Computed properties of BaLaZnIn3 (P3m1)

BaLaZnIn3 was modelled from BaLaZn4 (P6/mmm; itself a constructed crystal) by replacing 75% of the Zn by In in an ordered pattern.

The geometry is from r2SCAN (our DFT code, 500 eV cutoff) under symmetry constraints. Values from the hybrid HSE06 (our DFT code), PBEsol (our DFT code) and the machine-learned potential MACE-MPA-0 follow a separate relaxation.

Computing times, on virtual CPUs of a shared AMD EPYC server
Method | k-points | One run
r2SCAN (our DFT code) | 9×9×5 | 63 s on 1 CPU
r2SCAN (VASP) | 9×9×5 | not given
PBEsol (our DFT code) | 9×9×5 | 44 s on 1 CPU
r2SCAN+SOC (our DFT code) | 9×9×5 | 2.1 min on 2 CPUs
HSE06 (our DFT code) | 7×7×4 | 49 s on 4 CPUs
HSE12 (our DFT code) | 7×7×4 | 73 s on 4 CPUs
MACE-MPA-0 | n/a | under 1 s on 1 CPU
One run is the wall time to compute the 6-atom cell from scratch, at fixed geometry with those k-points, plus any analysis of its bands, orbitals and charges, which differs between methods.

HSE06 tends to make a metal's bands too wide and its moments too large, so a GGA is often nearer to measurement. The density of states is a broadened average over interpolated bands, and can be 20% or more from the value at the Fermi level itself.

Property | r2SCAN | HSE06 | PBEsol | MACE-MPA-0
Formation energy (eV/atom) | −0.590 | −0.558 | −0.482 | −0.452
Volume per atom (Å³) | 30.02 | 30.10 | 28.63 | 30.38
Bulk modulus (GPa) | n/a | 36 | 38 | 30
Density of states within 0.4 eV of E_F (states/eV per atom) | 0.37 | 0.30 | 0.43 | n/a
Shear modulus (GPa) | n/a | 29 | 28 | 19
Debye temperature from elasticity (K) | n/a | 226 | 220 | 185

It has no band gap in r2SCAN, and the states at the Fermi level are mainly In p and La d. It has none in HSE06 or HSE12 either. r2SCAN-L in the program VASP has no result, as it failed a test of convergence.

At 0 K, r2SCAN finds no imaginary vibration at the zone centre, though MACE-MPA-0 finds a vibration that is very soft or unstable.

The crystal is trigonal (P3m1). Its primitive cell in fractional coordinates:
a, b, c = 4.926, 4.926, 8.571 Å; α, β, γ = 90°, 90°, 120°
In 0.3333 0.6667 0.3242
In 0.6667 0.3333 0.7377
In 0.6667 0.3333 0.2389
Zn 0.3333 0.6667 0.6873
Ba 0 0 0.9944
La 0 0 0.5174